Relaxed surfaces of Pd6CuSn2 (P42/mnm)

Miller indices refer to the conventional cell with roughly a = 8.3 Å, c = 4.2 Å. A slab's termination, or an adsorbate's site, needn't be the most stable one. Unless it was free, the lattice is the bulk crystal's, which may come from another functional.

A (301) slab with O added as an adsorbate (Cu8OPd48Sn16), relaxed in RPBE with the first 36 atoms held:
73
Lattice="8.3439 0 0 0 15.2673 0 0 0 21.7581" pbc="T T F"
Sn 5.788 2.228 5.939
Sn 6.728 9.862 5.939
Pd 7.194 4.71 5.995
Pd 5.322 12.343 5.995
Cu 0.044 7.071 6.115
Pd 5.652 7.269 6.055
Cu 4.128 14.705 6.115
Pd 6.864 14.902 6.055
Pd 0.182 2.045 6.248
Pd 4.334 4.606 6.212
Pd 3.99 9.679 6.248
Pd 8.182 12.239 6.212
Pd 3.055 1.898 6.326
Sn 1.593 4.461 6.26
Pd 2.74 7.054 6.332
Pd 1.117 9.531 6.326
Sn 2.579 12.094 6.26
Pd 1.432 14.687 6.332
Pd 5.245 0.672 8.195
Pd 7.271 8.305 8.195
Sn 5.816 5.727 8.268
Sn 6.7 13.361 8.268
Cu 4.174 3.079 8.416
Pd 6.905 3.142 8.371
Pd 0.202 5.621 8.421
Cu 8.342 10.713 8.416
Pd 5.611 10.776 8.371
Pd 3.97 13.255 8.421
Sn 2.526 0.408 8.609
Pd 8.131 0.477 8.587
Pd 1.47 2.975 8.636
Sn 1.646 8.042 8.609
Pd 4.385 8.111 8.587
Pd 2.702 10.608 8.636
Pd 3.066 5.468 8.717
Pd 1.106 13.101 8.717
Pd 5.281 4.239 10.542
Sn 6.682 1.687 10.641
Pd 6.887 6.738 10.612
Pd 7.216 11.867 10.569
Pd 5.635 14.391 10.596
Pd 3.94 1.613 10.664
Pd 0.224 9.22 10.692
Sn 5.834 9.322 10.659
Pd 8.148 4.097 10.825
Cu 4.183 6.632 10.834
Cu 8.328 14.27 10.826
Pd 1.458 6.568 10.879
Pd 4.378 11.757 10.852
Pd 2.714 14.21 10.877
Sn 2.529 3.987 10.991
Sn 1.643 11.601 10.993
Pd 1.05 1.417 11.06
Pd 3.144 9.062 11.087
Pd 7.224 0.198 12.934
Pd 5.592 2.653 12.926
Pd 5.336 7.751 12.91
Pd 4.334 0.052 13.004
Pd 4.027 5.087 13.044
Sn 6.769 5.228 12.992
Pd 8.228 7.596 13.015
Pd 7.05 10.147 12.96
Pd 0.131 12.758 13.004
Sn 5.76 12.987 13.013
Cu 8.286 2.648 13.141
Pd 2.686 2.441 13.209
Pd 1.522 10.031 13.207
Cu 4.206 10.239 13.248
Pd 2.958 12.667 13.235
Pd 1.174 4.979 13.259
Sn 2.608 7.467 13.306
Sn 1.599 15.13 13.297
O 5.569 11.251 14.154

A (301) slab with O added as an adsorbate (Cu8OPd48Sn16), relaxed in RPBE with the first 36 atoms held:
73
Lattice="8.3439 0 0 0 15.2673 0 0 0 21.7581" pbc="T T F"
Sn 5.788 2.228 5.939
Sn 6.728 9.862 5.939
Pd 7.194 4.71 5.995
Pd 5.322 12.343 5.995
Cu 0.044 7.071 6.115
Pd 5.652 7.269 6.055
Cu 4.128 14.705 6.115
Pd 6.864 14.902 6.055
Pd 0.182 2.045 6.248
Pd 4.334 4.606 6.212
Pd 3.99 9.679 6.248
Pd 8.182 12.239 6.212
Pd 3.055 1.898 6.326
Sn 1.593 4.461 6.26
Pd 2.74 7.054 6.332
Pd 1.117 9.531 6.326
Sn 2.579 12.094 6.26
Pd 1.432 14.687 6.332
Pd 5.245 0.672 8.195
Pd 7.271 8.305 8.195
Sn 5.816 5.727 8.268
Sn 6.7 13.361 8.268
Cu 4.174 3.079 8.416
Pd 6.905 3.142 8.371
Pd 0.202 5.621 8.421
Cu 8.342 10.713 8.416
Pd 5.611 10.776 8.371
Pd 3.97 13.255 8.421
Sn 2.526 0.408 8.609
Pd 8.131 0.477 8.587
Pd 1.47 2.975 8.636
Sn 1.646 8.042 8.609
Pd 4.385 8.111 8.587
Pd 2.702 10.608 8.636
Pd 3.066 5.468 8.717
Pd 1.106 13.101 8.717
Pd 5.283 4.242 10.541
Pd 7.252 11.881 10.536
Sn 6.683 1.69 10.643
Pd 6.886 6.741 10.612
Sn 5.837 9.315 10.637
Pd 5.63 14.391 10.603
Pd 3.942 1.605 10.665
Pd 0.247 9.23 10.668
Pd 8.152 4.101 10.827
Cu 4.182 6.632 10.834
Cu 8.331 14.285 10.82
Pd 1.457 6.572 10.881
Pd 4.404 11.758 10.881
Pd 2.699 14.2 10.895
Sn 2.535 3.988 10.995
Sn 1.675 11.605 10.992
Pd 1.054 1.423 11.06
Pd 3.16 9.065 11.104
Pd 7.24 0.211 12.927
Pd 5.595 2.657 12.928
Pd 5.31 7.802 12.908
Pd 6.994 10.244 12.875
Pd 4.356 0.018 12.989
Pd 4.026 5.102 13.044
Sn 6.762 5.241 12.988
Pd 8.186 7.632 13.008
Pd 0.198 12.76 13.011
Sn 5.87 12.947 12.998
Cu 8.294 2.662 13.142
Pd 2.692 2.441 13.212
Pd 1.468 10.039 13.201
Pd 1.169 5.001 13.258
Sn 2.585 7.474 13.305
Cu 4.228 10.244 13.261
Pd 2.943 12.669 13.326
Sn 1.615 15.149 13.307
O 4.714 11.793 14.295

A (301) slab with O added as an adsorbate (Cu8OPd48Sn16), relaxed in RPBE with the first 36 atoms held:
73
Lattice="8.3439 0 0 0 15.2673 0 0 0 21.7581" pbc="T T F"
Sn 5.788 2.228 5.939
Sn 6.728 9.862 5.939
Pd 7.194 4.71 5.995
Pd 5.322 12.343 5.995
Cu 0.044 7.071 6.115
Pd 5.652 7.269 6.055
Cu 4.128 14.705 6.115
Pd 6.864 14.902 6.055
Pd 0.182 2.045 6.248
Pd 4.334 4.606 6.212
Pd 3.99 9.679 6.248
Pd 8.182 12.239 6.212
Pd 3.055 1.898 6.326
Sn 1.593 4.461 6.26
Pd 2.74 7.054 6.332
Pd 1.117 9.531 6.326
Sn 2.579 12.094 6.26
Pd 1.432 14.687 6.332
Pd 5.245 0.672 8.195
Pd 7.271 8.305 8.195
Sn 5.816 5.727 8.268
Sn 6.7 13.361 8.268
Cu 4.174 3.079 8.416
Pd 6.905 3.142 8.371
Pd 0.202 5.621 8.421
Cu 8.342 10.713 8.416
Pd 5.611 10.776 8.371
Pd 3.97 13.255 8.421
Sn 2.526 0.408 8.609
Pd 8.131 0.477 8.587
Pd 1.47 2.975 8.636
Sn 1.646 8.042 8.609
Pd 4.385 8.111 8.587
Pd 2.702 10.608 8.636
Pd 3.066 5.468 8.717
Pd 1.106 13.101 8.717
Pd 5.281 4.239 10.542
Sn 6.683 1.68 10.638
Pd 6.876 6.729 10.613
Sn 5.819 9.292 10.638
Pd 7.242 11.875 10.564
Pd 5.642 14.377 10.603
Pd 3.952 1.602 10.677
Pd 0.211 9.232 10.667
Pd 8.148 4.092 10.838
Cu 4.174 6.627 10.838
Pd 4.352 11.712 10.83
Pd 1.439 6.566 10.879
Pd 2.709 14.217 10.932
Cu 0.022 14.26 10.855
Pd 1.055 1.433 11.041
Sn 2.533 3.999 10.979
Pd 3.099 9.029 11.036
Sn 1.642 11.62 10.999
Pd 7.253 0.186 12.897
Pd 5.633 2.669 12.933
Pd 5.301 7.787 12.93
Pd 6.909 10.243 12.914
Sn 5.765 12.853 12.929
Pd 4.386 0.033 13.002
Pd 4.031 5.106 13.048
Sn 6.77 5.241 12.996
Pd 8.166 7.644 13.001
Cu 4.227 10.227 13.108
Pd 0.126 12.671 13.077
Pd 2.738 2.536 13.231
Cu 8.325 2.652 13.156
Pd 1.484 10.017 13.185
Sn 1.648 0.066 13.345
Pd 1.166 5.018 13.268
Sn 2.572 7.476 13.305
Pd 3.08 12.57 13.301
O 1.574 13.613 14.448
